Relaxed surfaces of ZrTi3N4 (Cmmm)

Miller indices refer to the conventional cell with roughly a = 6.2 Å, b = 8.7 Å, c = 3.1 Å. A slab's termination, or an adsorbate's site, needn't be the most stable one. Unless it was free, the lattice is the bulk crystal's, which may come from another functional.

A (010) slab with N2TiZr beyond the crystal's formula (14 N, 10 Ti and 4 Zr atoms), relaxed in r2SCAN:
28
Lattice="3.0656 0 0 0 6.1266 0 0 0 27.99" pbc="T T F"
N 1.533 1.607 7.462
N 1.533 4.52 7.462
Zr 0 0 7.552
Ti 0 3.063 7.669
N 0 3.063 9.622
N 0 0 9.675
Ti 1.533 1.519 9.684
Ti 1.533 4.607 9.684
Ti 0 0 11.826
N 1.533 1.454 11.841
Zr 0 3.063 11.826
N 1.533 4.673 11.841
N 0 0 13.94
Ti 1.533 1.532 13.995
N 0 3.063 14.05
Ti 1.533 4.595 13.995
N 1.533 1.61 16.149
N 1.533 4.517 16.149
Zr 0 0 16.164
Ti 0 3.063 16.164
Ti 1.533 1.544 18.306
N 0 3.063 18.315
Ti 1.533 4.583 18.306
N 0 0 18.368
Ti 0 0 20.321
Zr 0 3.063 20.438
N 1.533 1.456 20.528
N 1.533 4.67 20.528

A (201) slab with O added as an adsorbate (16 N, 1 O, 12 Ti and 4 Zr atoms), relaxed in r2SCAN with the first 16 atoms held:
33
Lattice="6.1262 0 0 0.0054 6.1262 0 0 0 21.6034" pbc="T T F"
N 6.099 6.094 6.218
Zr 1.539 1.538 6.312
N 3.104 3.101 6.266
N 6.098 3.099 6.315
N 3.104 6.095 6.315
Ti 4.59 4.586 6.447
Ti 4.582 1.559 6.477
Ti 1.563 4.581 6.477
N 1.573 1.572 8.438
N 4.561 4.557 8.39
Zr 0.004 0.004 8.496
Ti 3.059 0.011 8.537
N 4.557 1.574 8.456
Ti 0.014 3.059 8.537
Ti 3.063 3.06 8.488
N 1.578 4.556 8.456
Ti 1.511 1.562 10.604
Ti 4.627 1.579 10.581
N 0.038 3.023 10.644
Ti 1.499 4.539 10.581
Zr 4.612 4.569 10.618
N 0.034 0.04 10.729
N 3.023 0.036 10.679
N 3.024 3.025 10.69
Ti 3.037 0.013 12.62
Ti 0.01 0.036 12.669
N 1.51 4.663 12.747
N 1.507 1.48 12.786
N 4.591 1.492 12.753
Zr 3.033 3.057 12.83
N 4.58 4.671 12.85
Ti 6.109 3.08 13.214
O 0.042 3.053 14.843

A (201) slab with O added as an adsorbate (16 N, 1 O, 12 Ti and 4 Zr atoms), relaxed in r2SCAN with the first 16 atoms held:
33
Lattice="6.1262 0 0 0.0054 6.1262 0 0 0 21.6034" pbc="T T F"
N 6.099 6.094 6.218
Zr 1.539 1.538 6.312
N 3.104 3.101 6.266
N 6.098 3.099 6.315
N 3.104 6.095 6.315
Ti 4.59 4.586 6.447
Ti 4.582 1.559 6.477
Ti 1.563 4.581 6.477
N 1.573 1.572 8.438
N 4.561 4.557 8.39
Zr 0.004 0.004 8.496
Ti 3.059 0.011 8.537
N 4.557 1.574 8.456
Ti 0.014 3.059 8.537
Ti 3.063 3.06 8.488
N 1.578 4.556 8.456
Ti 1.581 1.579 10.617
Ti 4.533 1.586 10.608
N 3.028 3.025 10.627
Ti 1.59 4.532 10.608
Zr 4.564 4.559 10.63
N 0.035 0.035 10.74
N 3.024 0.041 10.657
N 0.044 3.023 10.657
Ti 3.036 0.054 12.633
Ti 0.058 3.035 12.632
Ti 0.009 0.008 12.664
N 4.654 1.513 12.735
N 1.517 4.652 12.734
N 1.511 1.509 12.762
N 4.68 4.675 12.832
Zr 3.102 3.099 13.427
O 3.05 3.048 15.183

A (201) slab with O added as an adsorbate (16 N, 1 O, 12 Ti and 4 Zr atoms), relaxed in r2SCAN with the first 16 atoms held:
33
Lattice="6.1262 0 0 0.0054 6.1262 0 0 0 21.6034" pbc="T T F"
N 6.099 6.094 6.218
Zr 1.539 1.538 6.312
N 3.104 3.101 6.266
N 6.098 3.099 6.315
N 3.104 6.095 6.315
Ti 4.59 4.586 6.447
Ti 4.582 1.559 6.477
Ti 1.563 4.581 6.477
N 1.573 1.572 8.438
N 4.561 4.557 8.39
Zr 0.004 0.004 8.496
Ti 3.059 0.011 8.537
N 4.557 1.574 8.456
Ti 0.014 3.059 8.537
Ti 3.063 3.06 8.488
N 1.578 4.556 8.456
N 3.044 0.039 10.638
Ti 1.541 1.569 10.606
Ti 4.592 1.595 10.585
Ti 1.539 4.528 10.582
Zr 4.596 4.539 10.633
N 0.017 0.039 10.704
N 0.037 3.014 10.718
N 3.027 3.017 10.745
Ti 0.027 0.023 12.626
Ti 3.064 0.02 12.584
N 1.533 1.386 12.646
N 1.542 4.742 12.6
N 4.601 1.515 12.837
N 4.604 4.618 12.912
Ti 0.074 3.061 13.023
Zr 2.932 3.066 13.069
O 1.19 3.087 14.415

A (201) slab (16 N, 12 Ti and 4 Zr atoms), relaxed in r2SCAN with the first 16 atoms held:
32
Lattice="6.1262 0 0 0.0054 6.1262 0 0 0 21.6034" pbc="T T F"
N 6.099 6.094 6.218
Zr 1.539 1.538 6.312
N 3.104 3.101 6.266
N 6.098 3.099 6.315
N 3.104 6.095 6.315
Ti 4.59 4.586 6.447
Ti 4.582 1.559 6.477
Ti 1.563 4.581 6.477
N 1.573 1.572 8.438
N 4.561 4.557 8.39
Zr 0.004 0.004 8.496
Ti 3.059 0.011 8.537
N 4.557 1.574 8.456
Ti 0.014 3.059 8.537
Ti 3.063 3.06 8.488
N 1.578 4.556 8.456
Ti 1.533 1.533 10.62
Ti 4.583 1.533 10.57
Ti 1.539 4.585 10.571
Zr 4.593 4.589 10.61
N 0.036 0.036 10.721
N 3.019 0.037 10.653
N 0.041 3.019 10.654
N 3.023 3.021 10.674
Ti 3.035 0.01 12.631
Ti 0.015 3.035 12.63
Ti 0.011 0.006 12.661
N 1.494 1.49 12.839
N 4.627 1.493 12.791
Zr 3.058 3.052 12.794
N 1.499 4.623 12.792
N 4.633 4.622 12.884

A (201) slab with O added as an adsorbate (16 N, 1 O, 12 Ti and 4 Zr atoms), relaxed in HSE06+D4 with the first 16 atoms held:
33
Lattice="6.1262 0 0 0.0054 6.1262 0 0 0 21.6034" pbc="T T F"
N 6.099 6.094 6.218
Zr 1.539 1.538 6.312
N 3.104 3.101 6.266
N 6.098 3.099 6.315
N 3.104 6.095 6.315
Ti 4.59 4.586 6.447
Ti 4.582 1.559 6.477
Ti 1.563 4.581 6.477
N 1.573 1.572 8.438
N 4.561 4.557 8.39
Zr 0.004 0.004 8.496
Ti 3.059 0.011 8.537
N 4.557 1.574 8.456
Ti 0.014 3.059 8.537
Ti 3.063 3.06 8.488
N 1.578 4.556 8.456
Ti 4.657 1.617 10.519
Ti 1.472 4.492 10.516
N 3.02 0.035 10.642
Ti 1.519 1.552 10.551
N 0.038 3.02 10.625
N 3.024 3.019 10.634
Zr 4.604 4.576 10.573
N 0.036 0.038 10.699
Ti 3.034 0.009 12.543
Ti 0.013 0.041 12.6
N 1.508 1.47 12.721
N 4.586 1.487 12.682
Zr 3.031 3.049 12.749
N 1.515 4.666 12.678
N 4.573 4.675 12.789
Ti 6.106 3.086 13.129
O 0.04 3.056 14.743

A (201) slab with H added as an adsorbate (1 H, 16 N, 12 Ti and 4 Zr atoms), relaxed in RPBE with the first 16 atoms held:
33
Lattice="6.1821 0 0 0.0057 6.1821 0 0 0 21.6594" pbc="T T F"
N 6.156 6.15 6.21
Zr 1.553 1.551 6.325
N 3.131 3.128 6.257
N 6.154 3.126 6.296
N 3.132 6.151 6.296
Ti 4.625 1.572 6.478
Ti 1.576 4.624 6.478
Ti 4.632 4.628 6.45
N 4.604 4.599 8.414
Zr 0.004 0.004 8.515
Ti 3.086 0.009 8.548
N 1.586 1.585 8.463
N 4.6 1.586 8.476
Ti 0.012 3.086 8.548
Ti 3.09 3.087 8.511
N 1.59 4.598 8.476
Ti 4.578 1.589 10.626
Ti 1.594 4.576 10.626
N 3.047 0.035 10.693
Ti 1.583 1.581 10.655
N 0.039 3.046 10.693
N 3.055 3.052 10.695
Zr 4.615 4.609 10.657
N 0.032 0.031 10.763
Ti 0.007 0.006 12.694
Ti 3.053 0.031 12.687
Ti 0.034 3.052 12.687
N 4.664 1.523 12.821
N 1.528 4.662 12.821
N 1.516 1.514 12.86
N 4.677 4.671 12.922
Zr 3.108 3.105 13.173
H 3.043 3.04 15.084

A (201) slab with H added as an adsorbate (1 H, 16 N, 12 Ti and 4 Zr atoms), relaxed in RPBE with the first 16 atoms held:
33
Lattice="6.1821 0 0 0.0057 6.1821 0 0 0 21.6594" pbc="T T F"
N 6.156 6.15 6.21
Zr 1.553 1.551 6.325
N 3.131 3.128 6.257
N 6.154 3.126 6.296
N 3.132 6.151 6.296
Ti 4.625 1.572 6.478
Ti 1.576 4.624 6.478
Ti 4.632 4.628 6.45
N 4.604 4.599 8.414
Zr 0.004 0.004 8.515
Ti 3.086 0.009 8.548
N 1.586 1.585 8.463
N 4.6 1.586 8.476
Ti 0.012 3.086 8.548
Ti 3.09 3.087 8.511
N 1.59 4.598 8.476
Ti 4.659 1.582 10.63
Ti 1.523 4.589 10.63
N 3.05 0.036 10.691
Ti 1.525 1.571 10.668
N 0.036 3.051 10.682
N 3.052 3.052 10.727
Zr 4.648 4.614 10.658
N 0.033 0.035 10.758
Ti 0.01 0.014 12.725
Ti 3.066 0.014 12.669
N 4.648 1.506 12.833
N 1.522 4.686 12.822
N 1.521 1.495 12.868
Zr 3.074 3.087 12.881
Ti 6.178 3.073 12.905
N 4.644 4.69 12.926
H 0.063 3.072 14.677

A (201) slab with O added as an adsorbate (16 N, 1 O, 12 Ti and 4 Zr atoms), relaxed in RPBE with the first 16 atoms held:
33
Lattice="6.1821 0 0 0.0057 6.1821 0 0 0 21.6594" pbc="T T F"
N 6.156 6.15 6.21
Zr 1.553 1.551 6.325
N 3.131 3.128 6.257
N 6.154 3.126 6.296
N 3.132 6.151 6.296
Ti 4.625 1.572 6.478
Ti 1.576 4.624 6.478
Ti 4.632 4.628 6.45
N 4.604 4.599 8.414
Zr 0.004 0.004 8.515
Ti 3.086 0.009 8.548
N 1.586 1.585 8.463
N 4.6 1.586 8.476
Ti 0.012 3.086 8.548
Ti 3.09 3.087 8.511
N 1.59 4.598 8.476
Ti 1.517 1.581 10.638
Ti 4.673 1.595 10.622
Ti 1.509 4.577 10.621
N 3.052 0.034 10.717
N 0.036 3.052 10.678
N 3.052 3.053 10.721
Zr 4.656 4.607 10.655
N 0.032 0.037 10.762
Ti 0.01 0.038 12.72
Ti 3.065 0.008 12.675
N 4.63 1.505 12.823
N 1.523 4.704 12.82
N 1.521 1.492 12.855
Zr 3.057 3.081 12.868
N 4.614 4.713 12.913
Ti 6.158 3.112 13.309
O 0.022 3.086 14.956

A (201) slab with O added as an adsorbate (16 N, 1 O, 12 Ti and 4 Zr atoms), relaxed in RPBE with the first 16 atoms held:
33
Lattice="6.1821 0 0 0.0057 6.1821 0 0 0 21.6594" pbc="T T F"
N 6.156 6.15 6.21
Zr 1.553 1.551 6.325
N 3.131 3.128 6.257
N 6.154 3.126 6.296
N 3.132 6.151 6.296
Ti 4.625 1.572 6.478
Ti 1.576 4.624 6.478
Ti 4.632 4.628 6.45
N 4.604 4.599 8.414
Zr 0.004 0.004 8.515
Ti 3.086 0.009 8.548
N 1.586 1.585 8.463
N 4.6 1.586 8.476
Ti 0.012 3.086 8.548
Ti 3.09 3.087 8.511
N 1.59 4.598 8.476
Ti 1.597 1.595 10.649
Ti 4.574 1.601 10.644
Ti 1.606 4.572 10.644
N 3.052 0.04 10.694
N 0.043 3.052 10.694
N 3.058 3.055 10.666
Zr 4.605 4.6 10.668
N 0.032 0.031 10.772
Ti 0.006 0.004 12.711
Ti 3.059 0.06 12.685
Ti 0.063 3.057 12.685
N 1.528 1.525 12.83
N 4.697 1.528 12.803
N 1.534 4.695 12.803
N 4.724 4.718 12.896
Zr 3.136 3.132 13.507
O 3.091 3.087 15.279

A (201) slab (16 N, 12 Ti and 4 Zr atoms), relaxed in RPBE with the first 16 atoms held:
32
Lattice="6.1821 0 0 0.0057 6.1821 0 0 0 21.6594" pbc="T T F"
N 6.156 6.15 6.21
Zr 1.553 1.551 6.325
N 3.131 3.128 6.257
N 6.154 3.126 6.296
N 3.132 6.151 6.296
Ti 4.625 1.572 6.478
Ti 1.576 4.624 6.478
Ti 4.632 4.628 6.45
N 4.604 4.599 8.414
Zr 0.004 0.004 8.515
Ti 3.086 0.009 8.548
N 1.586 1.585 8.463
N 4.6 1.586 8.476
Ti 0.012 3.086 8.548
Ti 3.09 3.087 8.511
N 1.59 4.598 8.476
Ti 4.626 1.548 10.617
Ti 1.553 4.625 10.618
Zr 4.634 4.631 10.648
N 3.048 0.036 10.689
Ti 1.549 1.547 10.653
N 0.039 3.048 10.69
N 3.053 3.05 10.704
N 0.034 0.035 10.752
Ti 0.007 0.006 12.712
Ti 3.062 0.012 12.686
Ti 0.014 3.062 12.686
Zr 3.087 3.083 12.838
N 1.508 1.506 12.905
N 4.666 1.509 12.866
N 1.512 4.665 12.867
N 4.67 4.665 12.95

A (010) slab (12 N, 9 Ti and 3 Zr atoms), relaxed in r2SCAN with the first 8 atoms held:
24
Lattice="3.0656 0 0 0 6.1266 0 0 0 25.8762" pbc="T T F"
N 0 3.063 11.83
N 0 0 11.932
Ti 1.533 1.532 11.881
Ti 1.533 4.595 11.881
Ti 0 0 14.046
N 1.533 1.459 14.046
Zr 0 3.063 14.046
N 1.533 4.668 14.046
N 0 0 7.492
N 0 3.063 7.543
Ti 1.533 1.561 7.691
Ti 1.533 4.566 7.691
Zr 0 0 9.742
N 1.533 1.606 9.708
Ti 0 3.063 9.743
N 1.533 4.52 9.708
N 0 0 16.2
Ti 1.533 1.521 16.181
Ti 1.533 4.605 16.181
N 0 3.063 16.254
Ti 0 3.063 18.199
Zr 0 0 18.317
N 1.533 1.607 18.412
N 1.533 4.52 18.412
